Relaxed crystal structures

Au2O(SeO3)2 (Pba2), relaxed in r2SCAN+rVV10:
{"group": "Pba2", "cell": {"a": 6.911, "b": 11.419, "c": 3.977}, "sites": [["Au", "4c", 0.1927, 0.0645, 0], ["Se", "4c", 0.1059, 0.3271, 0.2644], ["O", "2a", 0, 0, 0.6879], ["O", "4c", 0.0324, 0.2107, 0.0148], ["O", "4c", 0.1223, 0.6247, 0.3614], ["O", "4c", 0.1587, 0.4173, 0.9298]]}

Au2O3 (Fdd2), relaxed in r2SCAN+rVV10:
{"group": "Fdd2", "cell": {"a": 12.842, "b": 10.526, "c": 3.837}, "sites": [["Au", "16b", 0.0456, 0.1329, 0], ["O", "16b", 0.0822, 0.2687, 0.3684], ["O", "8a", 0, 0, 0.6781]]}

AgAuO3 (Cc), relaxed in r2SCAN+rVV10:
{"group": "Cc", "cell": {"a": 3.719, "b": 12.917, "c": 5.499, "beta": 107.1}, "sites": [["Au", "4a", 0.1329, 0.9199, 0.2658], ["Ag", "4a", 0.8583, 0.828, 0.736], ["O", "4a", 0.8992, 0.9606, 0.5421], ["O", "4a", 0.3466, 0.7959, 0.4698], ["O", "4a", 0.3251, 0.8692, -0.0054]]}

AgAu3O6 (P1), relaxed in r2SCAN+rVV10:
{"group": "P1", "cell": {"a": 3.787, "b": 6.719, "c": 5.556, "alpha": 96.39, "beta": 108.68, "gamma": 73.19}, "sites": [["Au", "1a", 0.2127, 0.8404, 0.2658], ["Au", "1a", 0.0571, 0.1593, 0.7694], ["Ag", "1a", 0.0424, 0.6549, 0.7339], ["Au", "1a", 0.6905, 0.341, 0.2395], ["O", "1a", 0.9423, 0.9172, 0.5396], ["O", "1a", 0.8626, 0.082, 0.0426], ["O", "1a", 0.5534, 0.5891, 0.4644], ["O", "1a", 0.1597, 0.412, 0.9723], ["O", "1a", 0.4547, 0.748, 0.9974], ["O", "1a", 0.1919, 0.2594, 0.5022]]}

LiAuNb2O6 (R3), relaxed in r2SCAN+rVV10:
{"group": "R3", "cell": {"a": 5.333, "c": 14.007}, "sites": [["Nb", "3a", 0, 0, 0], ["Nb", "3a", 0, 0, 0.5096], ["Li", "3a", 0, 0, 0.2895], ["Au", "3a", 0, 0, 0.7388], ["O", "9b", 0.429, 0.0107, 0.735], ["O", "9b", 0.9968, 0.6177, 0.2369]]}

LiAgNb2O6 (R3), relaxed in r2SCAN+rVV10:
{"group": "R3", "cell": {"a": 5.353, "c": 13.899}, "sites": [["Nb", "3a", 0, 0, 0], ["Nb", "3a", 0, 0, 0.5063], ["Li", "3a", 0, 0, 0.2893], ["Ag", "3a", 0, 0, 0.7503], ["O", "9b", 0.4327, 0.0102, 0.734], ["O", "9b", 0.9998, 0.6123, 0.2374]]}

AgAuO3 (Cc), relaxed in r2SCAN+rVV10:
{"group": "Cc", "cell": {"a": 3.739, "b": 10.516, "c": 6.679, "beta": 105.41}, "sites": [["Au", "4a", 0.0456, 0.0055, 0.0912], ["Ag", "4a", 0.9669, 0.7405, 0.9057], ["O", "4a", 0.7199, 0.1408, 0.1648], ["O", "4a", 0.5431, 0.6049, 0.8364], ["O", "4a", 0.3415, 0.8732, 0.0075]]}

BiAuO2 (R-3m), relaxed in r2SCAN+rVV10:
{"group": "R-3m", "cell": {"a": 3.711, "c": 18.29}, "sites": [["Bi", "3a", 0, 0, 0], ["Au", "3b", 0, 0, 0.5], ["O", "6c", 0, 0, 0.3903]]}

AgAu3O6 (P1), relaxed in r2SCAN:
{"group": "P1", "cell": {"a": 3.863, "b": 6.738, "c": 5.573, "alpha": 96.56, "beta": 109.08, "gamma": 72.92}, "sites": [["Au", "1a", 0.2127, 0.8404, 0.2658], ["Au", "1a", 0.0577, 0.1597, 0.7695], ["Ag", "1a", 0.0417, 0.6552, 0.7324], ["Au", "1a", 0.6903, 0.341, 0.2381], ["O", "1a", 0.9464, 0.9172, 0.5386], ["O", "1a", 0.8657, 0.0826, 0.0418], ["O", "1a", 0.5555, 0.5892, 0.4635], ["O", "1a", 0.1631, 0.4117, 0.9721], ["O", "1a", 0.4469, 0.7483, 0.9973], ["O", "1a", 0.1848, 0.2602, 0.5018]]}

AgAu3O6 (I41/a), relaxed in r2SCAN+rVV10:
{"group": "I4_1/a", "origin": 1, "cell": {"a": 5.727, "c": 31.748}, "sites": [["Ag", "8e", 0, 0, 0.3302], ["Au", "8c", 0, 0.25, 0.125], ["Au", "16f", 0.2521, -0.001, 0.2092], ["O", "16f", 0.1944, 0.2988, 0.1768], ["O", "16f", 0.1824, 0.2909, 0.5109], ["O", "16f", 0.1927, 0.2962, 0.8433]]}

AgAu3O6 (Pc), relaxed in r2SCAN+rVV10:
{"group": "Pc", "cell": {"a": 3.785, "b": 10.523, "c": 6.691, "beta": 105.96}, "sites": [["Au", "2a", 0.0456, 0.0054, 0.0912], ["Au", "2a", 0.5279, 0.5076, 0.1086], ["Ag", "2a", 0.9514, 0.7406, 0.9143], ["Au", "2a", 0.4525, 0.2415, 0.9183], ["O", "2a", 0.7156, 0.1396, 0.1666], ["O", "2a", 0.2011, 0.644, 0.1809], ["O", "2a", 0.5275, 0.6055, 0.8527], ["O", "2a", 0.0477, 0.1053, 0.8369], ["O", "2a", 0.3294, 0.8729, 0.003], ["O", "2a", 0.817, 0.3746, 0.0231]]}

AgAu3O6 (Pc), relaxed in r2SCAN+rVV10:
{"group": "Pc", "cell": {"a": 3.788, "b": 12.86, "c": 5.555, "beta": 108.7}, "sites": [["Au", "2a", 0.1329, 0.9207, 0.2658], ["Au", "2a", 0.6332, 0.4199, 0.2873], ["Ag", "2a", 0.8691, 0.8275, 0.7388], ["Au", "2a", 0.3587, 0.3294, 0.7525], ["O", "2a", 0.9027, 0.9589, 0.5392], ["O", "2a", 0.3982, 0.4587, 0.5608], ["O", "2a", 0.3469, 0.7949, 0.4712], ["O", "2a", 0.8635, 0.2936, 0.4834], ["O", "2a", 0.3284, 0.8735, 1.0004], ["O", "2a", 0.8187, 0.3707, 1.0171]]}
